Relaxed surfaces of Co2ZnGa4Ge (P-1)

Miller indices refer to the conventional cell with roughly a = 6.3 Å, b = 6.3 Å, c = 6.3 Å, alpha = 89.8°, beta = 89.8°, gamma = 90.5°. A slab's termination, or an adsorbate's site, needn't be the most stable one. Unless it was free, the lattice is the bulk crystal's, which may come from another functional.

A (111) slab (16 Co, 32 Ga, 8 Ge and 8 Zn atoms), relaxed in RPBE with the first 20 atoms held:
64
Lattice="9.042 0 0 -0.0144 15.4441 0 0 0 21.4355" pbc="T T F"
Co 4.559 4.188 9.585
Co 0.031 11.91 9.585
Ga 3.149 6.251 9.749
Ga 7.663 13.973 9.749
Ga 5.897 6.305 9.854
Ga 1.369 14.027 9.854
Ga 0.062 2.881 10.503
Ga 4.576 10.603 10.503
Zn 2.257 1.14 10.718
Ga 6.778 1.14 10.718
Ga 2.25 8.862 10.718
Zn 6.771 8.862 10.718
Ga 8.966 7.12 10.932
Ga 4.437 14.842 10.932
Ga 3.13 3.697 11.582
Ga 7.644 11.419 11.582
Ga 5.878 3.751 11.687
Ga 1.35 11.473 11.687
Co 4.468 5.813 11.851
Co 8.982 13.535 11.851
Zn 6.84 14.294 6.944
Ga 6.712 6.253 6.996
Ga 2.091 14.239 7.051
Ga 8.926 12.965 7.231
Ga 7.65 1.317 7.949
Ga 1.461 1.427 8.025
Ga 3.039 9.003 7.973
Ga 5.995 9.127 8.044
Co 4.453 10.963 8.247
Co 8.999 3.291 8.266
Ge 4.561 13.38 8.302
Ge 0.151 5.652 8.368
Ga 6.701 3.904 8.528
Zn 2.338 3.965 8.524
Ga 2.229 11.63 8.649
Zn 6.786 11.664 8.553
Co 7.7 7.624 8.854
Co 3.176 15.337 8.863
Co 5.863 15.381 8.913
Ge 4.48 1.927 8.956
Co 1.314 7.659 8.957
Ge 8.996 9.616 8.984
Ge 0.031 0.385 12.451
Co 7.714 2.342 12.479
Ge 4.547 8.075 12.479
Co 3.15 10.064 12.523
Co 1.327 2.377 12.581
Co 5.837 10.109 12.572
Ga 6.784 13.816 12.786
Zn 6.69 6.036 12.912
Ga 2.326 6.097 12.907
Zn 2.227 13.782 12.882
Ge 8.876 4.35 13.068
Ge 4.452 12.065 13.134
Co 0.029 6.71 13.17
Co 4.561 14.482 13.189
Ga 3.032 0.874 13.391
Ga 7.566 8.575 13.411
Ga 5.989 0.998 13.463
Ga 1.377 8.684 13.486
Ga 0.087 12.48 14.205
Ga 2.316 3.748 14.44
Ga 6.922 11.206 14.385
Zn 2.173 11.151 14.491

A (111) slab with H added as an adsorbate (16 Co, 32 Ga, 8 Ge, 1 H and 8 Zn atoms), relaxed in RPBE with the first 36 atoms held:
65
Lattice="9.042 0 0 -0.0144 15.4441 0 0 0 21.4355" pbc="T T F"
Ga 6.712 6.253 5.746
Zn 6.84 14.294 5.694
Ga 2.091 14.239 5.801
Ga 8.926 12.965 5.981
Ga 7.65 1.317 6.699
Ga 3.039 9.003 6.723
Ga 1.461 1.427 6.775
Ga 5.995 9.127 6.794
Co 8.999 3.291 7.016
Co 4.453 10.963 6.997
Ge 0.151 5.652 7.118
Ge 4.561 13.38 7.052
Ga 6.701 3.904 7.278
Zn 2.338 3.965 7.274
Zn 6.786 11.664 7.303
Ga 2.229 11.63 7.399
Co 7.7 7.624 7.604
Co 3.176 15.337 7.613
Ge 4.48 1.927 7.706
Co 1.314 7.659 7.707
Ge 8.996 9.616 7.734
Co 5.863 15.381 7.663
Co 4.559 4.188 8.335
Co 0.031 11.91 8.335
Ga 3.149 6.251 8.499
Ga 7.663 13.973 8.499
Ga 5.897 6.305 8.604
Ga 1.369 14.027 8.604
Ga 0.062 2.881 9.253
Ga 4.576 10.603 9.253
Zn 2.257 1.14 9.468
Ga 6.778 1.14 9.468
Ga 2.25 8.862 9.468
Zn 6.771 8.862 9.468
Ga 8.966 7.12 9.682
Ga 4.437 14.842 9.682
Ga 3.088 3.748 10.243
Ga 7.599 11.436 10.229
Ga 1.428 11.512 10.314
Ga 5.938 3.841 10.436
Co 4.457 5.897 10.514
Co 8.995 13.583 10.631
Ge 0.024 0.428 11.205
Co 7.698 2.375 11.222
Ge 4.55 8.12 11.212
Co 1.376 2.403 11.345
Co 3.15 10.085 11.261
Co 5.846 10.14 11.312
Ga 2.293 6.133 11.526
Ga 6.793 13.84 11.542
Zn 6.668 6.131 11.649
Zn 2.242 13.776 11.655
Ge 8.85 4.37 11.872
Co 0.029 6.729 11.925
Ge 4.466 12.085 11.888
Co 4.568 14.499 11.944
Ga 3.029 0.854 12.16
Ga 5.997 1.031 12.24
Ga 7.594 8.63 12.166
Ga 1.379 8.712 12.245
Ga 0.105 12.505 12.912
Ga 2.191 3.503 13.146
Ga 6.949 11.245 13.106
Zn 2.173 11.169 13.222
H 2.829 4.152 14.427

A (111) slab with H added as an adsorbate (16 Co, 32 Ga, 8 Ge, 1 H and 8 Zn atoms), relaxed in RPBE with the first 36 atoms held:
65
Lattice="9.042 0 0 -0.0144 15.4441 0 0 0 21.4355" pbc="T T F"
Ga 6.712 6.253 5.746
Zn 6.84 14.294 5.694
Ga 2.091 14.239 5.801
Ga 8.926 12.965 5.981
Ga 7.65 1.317 6.699
Ga 3.039 9.003 6.723
Ga 1.461 1.427 6.775
Ga 5.995 9.127 6.794
Co 8.999 3.291 7.016
Co 4.453 10.963 6.997
Ge 0.151 5.652 7.118
Ge 4.561 13.38 7.052
Ga 6.701 3.904 7.278
Zn 2.338 3.965 7.274
Zn 6.786 11.664 7.303
Ga 2.229 11.63 7.399
Co 7.7 7.624 7.604
Co 3.176 15.337 7.613
Ge 4.48 1.927 7.706
Co 1.314 7.659 7.707
Ge 8.996 9.616 7.734
Co 5.863 15.381 7.663
Co 4.559 4.188 8.335
Co 0.031 11.91 8.335
Ga 3.149 6.251 8.499
Ga 7.663 13.973 8.499
Ga 5.897 6.305 8.604
Ga 1.369 14.027 8.604
Ga 0.062 2.881 9.253
Ga 4.576 10.603 9.253
Zn 2.257 1.14 9.468
Ga 6.778 1.14 9.468
Ga 2.25 8.862 9.468
Zn 6.771 8.862 9.468
Ga 8.966 7.12 9.682
Ga 4.437 14.842 9.682
Ga 7.585 11.47 10.228
Ga 3.089 3.782 10.258
Ga 1.42 11.503 10.325
Ga 5.936 3.842 10.458
Co 4.473 5.909 10.527
Co 8.998 13.582 10.633
Ge 0.05 0.426 11.227
Co 7.72 2.379 11.228
Ge 4.574 8.133 11.22
Co 3.173 10.101 11.248
Co 1.348 2.432 11.319
Co 5.855 10.152 11.312
Ga 6.797 13.866 11.528
Zn 6.687 6.173 11.577
Zn 2.24 13.797 11.649
Ga 2.343 6.176 11.689
Ge 8.933 4.376 11.761
Ge 4.465 12.102 11.885
Co 4.572 14.519 11.94
Co 9.028 6.753 11.962
Ga 3.045 0.91 12.127
Ga 7.804 8.885 12.06
Ga 5.989 1.049 12.222
Ga 1.435 8.734 12.263
Ga 0.094 12.474 12.915
H 7.871 6.798 13.031
Ga 2.42 3.799 13.139
Zn 2.196 11.206 13.214
Ga 6.888 11.294 13.161

A (111) slab (16 Co, 32 Ga, 8 Ge and 8 Zn atoms), relaxed in RPBE with the first 36 atoms held:
64
Lattice="9.042 0 0 -0.0144 15.4441 0 0 0 21.4355" pbc="T T F"
Ga 6.712 6.253 5.746
Zn 6.84 14.294 5.694
Ga 2.091 14.239 5.801
Ga 8.926 12.965 5.981
Ga 7.65 1.317 6.699
Ga 3.039 9.003 6.723
Ga 1.461 1.427 6.775
Ga 5.995 9.127 6.794
Co 8.999 3.291 7.016
Co 4.453 10.963 6.997
Ge 0.151 5.652 7.118
Ge 4.561 13.38 7.052
Ga 6.701 3.904 7.278
Zn 2.338 3.965 7.274
Zn 6.786 11.664 7.303
Ga 2.229 11.63 7.399
Co 7.7 7.624 7.604
Co 3.176 15.337 7.613
Ge 4.48 1.927 7.706
Co 1.314 7.659 7.707
Ge 8.996 9.616 7.734
Co 5.863 15.381 7.663
Co 4.559 4.188 8.335
Co 0.031 11.91 8.335
Ga 3.149 6.251 8.499
Ga 7.663 13.973 8.499
Ga 5.897 6.305 8.604
Ga 1.369 14.027 8.604
Ga 0.062 2.881 9.253
Ga 4.576 10.603 9.253
Zn 2.257 1.14 9.468
Ga 6.778 1.14 9.468
Ga 2.25 8.862 9.468
Zn 6.771 8.862 9.468
Ga 8.966 7.12 9.682
Ga 4.437 14.842 9.682
Ga 7.606 11.432 10.234
Ga 3.09 3.767 10.257
Ga 1.434 11.521 10.317
Ga 5.943 3.846 10.447
Co 4.471 5.903 10.515
Co 8.996 13.584 10.63
Ge 0.041 0.425 11.216
Co 7.718 2.375 11.224
Ge 4.554 8.125 11.208
Co 1.34 2.416 11.321
Co 3.155 10.094 11.257
Co 5.847 10.145 11.312
Ga 2.34 6.149 11.643
Zn 2.245 13.809 11.639
Ga 6.797 13.833 11.551
Zn 6.682 6.12 11.657
Ge 8.867 4.385 11.815
Co 0.031 6.746 11.922
Ge 4.463 12.096 11.89
Co 4.574 14.515 11.942
Ga 3.045 0.911 12.128
Ga 6 1.031 12.211
Ga 7.583 8.627 12.168
Ga 1.375 8.728 12.235
Ga 0.118 12.516 12.92
Ga 2.338 3.796 13.135
Ga 6.951 11.259 13.106
Zn 2.17 11.16 13.227

A (1-11) slab (16 Co, 32 Ga, 8 Ge and 8 Zn atoms), relaxed in RPBE:
64
Lattice="8.944 0 0 0.3165 15.6711 0 0 0 21.4081" pbc="T T F"
Zn 6.993 14.144 6.96
Ga 2.69 14.372 7.083
Ga 4.955 15.572 7.247
Ga 8.932 6.652 7.329
Ga 6.258 11.57 7.923
Ge 7.585 3.828 8.027
Ga 1.537 3.986 7.991
Ge 3.217 11.457 7.995
Co 4.749 9.763 8.196
Co 0.113 2.012 8.281
Ga 4.651 7.268 8.27
Ga 9.243 15.164 8.333
Zn 6.77 1.233 8.549
Zn 2.427 8.912 8.508
Ga 6.947 8.851 8.499
Ga 2.33 1.28 8.574
Co 1.716 13.046 8.786
Ga 4.62 3.232 8.936
Co 5.987 5.261 8.908
Ga 0.312 10.96 8.868
Co 7.857 13.055 8.938
Co 3.275 5.283 9.022
Co 9.101 8.613 9.55
Co 4.504 0.828 9.558
Ge 1.633 6.696 9.866
Ga 3.379 14.363 9.948
Ge 6.259 14.502 9.896
Ga 7.684 6.522 10.007
Ga 4.677 9.887 10.496
Ga 0.053 2.113 10.592
Zn 6.868 3.901 10.708
Ga 2.37 3.959 10.721
Ga 7.037 11.729 10.687
Zn 2.54 11.786 10.7
Ga 0.41 13.574 10.816
Ga 4.73 5.801 10.913
Ga 1.724 9.165 11.402
Ge 3.148 1.185 11.512
Ga 6.029 1.325 11.46
Ge 7.775 8.991 11.542
Co 0.307 7.075 11.859
Co 4.904 14.859 11.851
Co 6.133 10.405 12.386
Co 1.551 2.632 12.47
Ga 0.152 4.727 12.54
Co 3.421 10.426 12.501
Ga 4.788 12.456 12.472
Co 7.692 2.641 12.622
Ga 7.078 14.407 12.834
Ga 2.461 6.836 12.909
Zn 6.981 6.775 12.9
Zn 2.637 14.454 12.859
Ga 0.165 0.524 13.075
Ga 4.757 8.42 13.138
Co 0.351 13.675 13.127
Co 4.659 5.925 13.212
Ge 6.191 4.231 13.414
Ga 7.871 11.701 13.417
Ge 1.823 11.859 13.381
Ga 3.15 4.117 13.485
Ga 0.476 9.035 14.08
Ga 4.453 0.116 14.161
Ga 6.718 1.315 14.325
Zn 2.415 1.543 14.448

A (1-11) slab with H added as an adsorbate (16 Co, 32 Ga, 8 Ge, 1 H and 8 Zn atoms), relaxed in RPBE with the first 36 atoms held:
65
Lattice="8.944 0 0 0.3165 15.6711 0 0 0 21.4081" pbc="T T F"
Zn 6.993 14.144 5.71
Ga 2.69 14.372 5.833
Ga 4.955 15.572 5.997
Ga 8.932 6.652 6.079
Ga 1.537 3.986 6.741
Ge 3.217 11.457 6.745
Ga 6.258 11.57 6.673
Ge 7.585 3.828 6.777
Co 4.749 9.763 6.946
Co 0.113 2.012 7.031
Ga 4.651 7.268 7.02
Ga 9.243 15.164 7.083
Ga 6.947 8.851 7.249
Zn 6.77 1.233 7.299
Ga 2.33 1.28 7.324
Zn 2.427 8.912 7.258
Co 1.716 13.046 7.536
Ga 0.312 10.96 7.618
Ga 4.62 3.232 7.686
Co 5.987 5.261 7.658
Co 7.857 13.055 7.688
Co 3.275 5.283 7.772
Co 4.504 0.828 8.308
Co 9.101 8.613 8.3
Ge 1.633 6.696 8.616
Ge 6.259 14.502 8.646
Ga 3.379 14.363 8.698
Ga 7.684 6.522 8.757
Ga 4.677 9.887 9.246
Ga 0.053 2.113 9.342
Ga 7.037 11.729 9.437
Zn 2.54 11.786 9.45
Zn 6.868 3.901 9.458
Ga 2.37 3.959 9.471
Ga 0.41 13.574 9.566
Ga 4.73 5.801 9.663
Ga 6.011 1.357 10.2
Ga 1.695 9.124 10.228
Ge 3.157 1.199 10.256
Ge 7.825 8.955 10.362
Co 0.299 7.021 10.546
Co 4.903 14.868 10.596
Co 1.549 2.614 11.216
Co 6.209 10.427 11.192
Ga 4.78 12.481 11.177
Ga 0.156 4.702 11.266
Co 3.373 10.451 11.303
Co 7.704 2.644 11.361
Zn 2.617 14.557 11.611
Ga 7.088 14.563 11.595
Ga 2.377 6.677 11.729
Zn 7.042 6.698 11.682
Ga 4.877 8.41 11.808
Ga 0.125 0.561 11.868
Co 0.333 13.695 11.892
Co 4.67 5.94 11.959
Ga 7.78 11.894 12.138
Ge 1.881 11.995 12.129
Ga 3.222 4.038 12.223
Ge 6.154 4.192 12.18
H 6.668 10.433 12.712
Ga 4.421 0.155 12.916
Ga 6.634 1.421 13.082
Ga 2.426 9.021 13.141
Zn 2.376 1.543 13.223

A (1-11) slab with H added as an adsorbate (16 Co, 32 Ga, 8 Ge, 1 H and 8 Zn atoms), relaxed in RPBE with the first 36 atoms held:
65
Lattice="8.944 0 0 0.3165 15.6711 0 0 0 21.4081" pbc="T T F"
Zn 6.993 14.144 5.71
Ga 2.69 14.372 5.833
Ga 4.955 15.572 5.997
Ga 8.932 6.652 6.079
Ga 1.537 3.986 6.741
Ge 3.217 11.457 6.745
Ga 6.258 11.57 6.673
Ge 7.585 3.828 6.777
Co 4.749 9.763 6.946
Co 0.113 2.012 7.031
Ga 4.651 7.268 7.02
Ga 9.243 15.164 7.083
Ga 6.947 8.851 7.249
Zn 6.77 1.233 7.299
Ga 2.33 1.28 7.324
Zn 2.427 8.912 7.258
Co 1.716 13.046 7.536
Ga 0.312 10.96 7.618
Ga 4.62 3.232 7.686
Co 5.987 5.261 7.658
Co 7.857 13.055 7.688
Co 3.275 5.283 7.772
Co 4.504 0.828 8.308
Co 9.101 8.613 8.3
Ge 1.633 6.696 8.616
Ge 6.259 14.502 8.646
Ga 3.379 14.363 8.698
Ga 7.684 6.522 8.757
Ga 4.677 9.887 9.246
Ga 0.053 2.113 9.342
Ga 7.037 11.729 9.437
Zn 2.54 11.786 9.45
Zn 6.868 3.901 9.458
Ga 2.37 3.959 9.471
Ga 0.41 13.574 9.566
Ga 4.73 5.801 9.663
Ga 6.019 1.344 10.205
Ga 1.688 9.158 10.179
Ge 3.163 1.201 10.258
Ge 7.829 8.975 10.401
Co 0.302 7.033 10.55
Co 4.906 14.862 10.599
Co 6.154 10.407 11.128
Co 1.555 2.623 11.219
Ga 4.805 12.474 11.2
Ga 0.158 4.714 11.271
Co 3.371 10.46 11.313
Co 7.706 2.646 11.364
Ga 2.426 6.701 11.631
Ga 7.089 14.503 11.57
Zn 2.631 14.575 11.639
Zn 7.042 6.729 11.705
Ga 0.135 0.56 11.856
Ga 4.862 8.408 11.88
Co 0.341 13.71 11.885
Co 4.673 5.926 11.964
Ge 1.879 12.026 12.116
Ga 3.207 4.056 12.229
Ge 6.183 4.21 12.177
Ga 7.784 11.801 12.185
Ga 4.45 0.157 12.909
Ga 2.43 9.214 13.006
Ga 6.674 1.392 13.082
Zn 2.397 1.54 13.215
H 1.65 8.835 14.316

A (1-11) slab with H added as an adsorbate (16 Co, 32 Ga, 8 Ge, 1 H and 8 Zn atoms), relaxed in RPBE with the first 36 atoms held:
65
Lattice="8.944 0 0 0.3165 15.6711 0 0 0 21.4081" pbc="T T F"
Zn 6.993 14.144 5.71
Ga 2.69 14.372 5.833
Ga 4.955 15.572 5.997
Ga 8.932 6.652 6.079
Ga 1.537 3.986 6.741
Ge 3.217 11.457 6.745
Ga 6.258 11.57 6.673
Ge 7.585 3.828 6.777
Co 4.749 9.763 6.946
Co 0.113 2.012 7.031
Ga 4.651 7.268 7.02
Ga 9.243 15.164 7.083
Ga 6.947 8.851 7.249
Zn 6.77 1.233 7.299
Ga 2.33 1.28 7.324
Zn 2.427 8.912 7.258
Co 1.716 13.046 7.536
Ga 0.312 10.96 7.618
Ga 4.62 3.232 7.686
Co 5.987 5.261 7.658
Co 7.857 13.055 7.688
Co 3.275 5.283 7.772
Co 4.504 0.828 8.308
Co 9.101 8.613 8.3
Ge 1.633 6.696 8.616
Ge 6.259 14.502 8.646
Ga 3.379 14.363 8.698
Ga 7.684 6.522 8.757
Ga 4.677 9.887 9.246
Ga 0.053 2.113 9.342
Ga 7.037 11.729 9.437
Zn 2.54 11.786 9.45
Zn 6.868 3.901 9.458
Ga 2.37 3.959 9.471
Ga 0.41 13.574 9.566
Ga 4.73 5.801 9.663
Ga 6.036 1.319 10.208
Ga 1.69 9.197 10.185
Ge 3.14 1.183 10.255
Ge 7.865 9.035 10.455
Co 0.303 7.048 10.572
Co 4.906 14.875 10.6
Ga 4.765 12.512 11.068
Co 1.552 2.629 11.22
Co 6.086 10.432 11.168
Ga 0.154 4.725 11.286
Co 3.47 10.447 11.272
Co 7.691 2.64 11.372
Ga 7.071 14.368 11.6
Zn 2.642 14.457 11.636
Ga 2.414 6.846 11.738
Zn 7.003 6.768 11.657
Ga 0.168 0.522 11.816
Ga 4.748 8.342 11.795
Co 0.355 13.694 11.869
Co 4.655 5.917 11.958
Ga 7.959 11.631 12.139
Ge 1.796 11.85 12.129
Ga 3.131 4.13 12.233
Ge 6.2 4.236 12.168
H 4.826 10.523 12.27
Ga 4.461 0.117 12.918
Ga 0.924 9.109 12.979
Ga 6.731 1.304 13.07
Zn 2.425 1.551 13.195

A (1-11) slab (16 Co, 32 Ga, 8 Ge and 8 Zn atoms), relaxed in RPBE with the first 36 atoms held:
64
Lattice="8.944 0 0 0.3165 15.6711 0 0 0 21.4081" pbc="T T F"
Zn 6.993 14.144 5.71
Ga 2.69 14.372 5.833
Ga 4.955 15.572 5.997
Ga 8.932 6.652 6.079
Ga 1.537 3.986 6.741
Ge 3.217 11.457 6.745
Ga 6.258 11.57 6.673
Ge 7.585 3.828 6.777
Co 4.749 9.763 6.946
Co 0.113 2.012 7.031
Ga 4.651 7.268 7.02
Ga 9.243 15.164 7.083
Ga 6.947 8.851 7.249
Zn 6.77 1.233 7.299
Ga 2.33 1.28 7.324
Zn 2.427 8.912 7.258
Co 1.716 13.046 7.536
Ga 0.312 10.96 7.618
Ga 4.62 3.232 7.686
Co 5.987 5.261 7.658
Co 7.857 13.055 7.688
Co 3.275 5.283 7.772
Co 4.504 0.828 8.308
Co 9.101 8.613 8.3
Ge 1.633 6.696 8.616
Ge 6.259 14.502 8.646
Ga 3.379 14.363 8.698
Ga 7.684 6.522 8.757
Ga 4.677 9.887 9.246
Ga 0.053 2.113 9.342
Ga 7.037 11.729 9.437
Zn 2.54 11.786 9.45
Zn 6.868 3.901 9.458
Ga 2.37 3.959 9.471
Ga 0.41 13.574 9.566
Ga 4.73 5.801 9.663
Ga 6.016 1.348 10.207
Ga 1.693 9.128 10.24
Ge 3.162 1.2 10.26
Ge 7.826 8.97 10.414
Co 0.298 7.024 10.547
Co 4.909 14.87 10.6
Co 6.141 10.421 11.134
Co 1.551 2.618 11.216
Ga 4.804 12.492 11.22
Ga 0.156 4.704 11.266
Co 3.416 10.458 11.301
Co 7.706 2.641 11.362
Ga 7.094 14.523 11.579
Zn 2.632 14.556 11.629
Ga 2.382 6.686 11.724
Zn 7.044 6.693 11.691
Ga 0.141 0.555 11.849
Ga 4.882 8.381 11.801
Co 0.344 13.7 11.879
Co 4.669 5.923 11.958
Ge 1.871 11.99 12.085
Ga 3.211 4.043 12.223
Ge 6.164 4.186 12.18
Ga 7.779 11.825 12.155
Ga 4.435 0.156 12.918
Ga 6.672 1.385 13.084
Ga 2.452 9.056 13.144
Zn 2.385 1.543 13.218
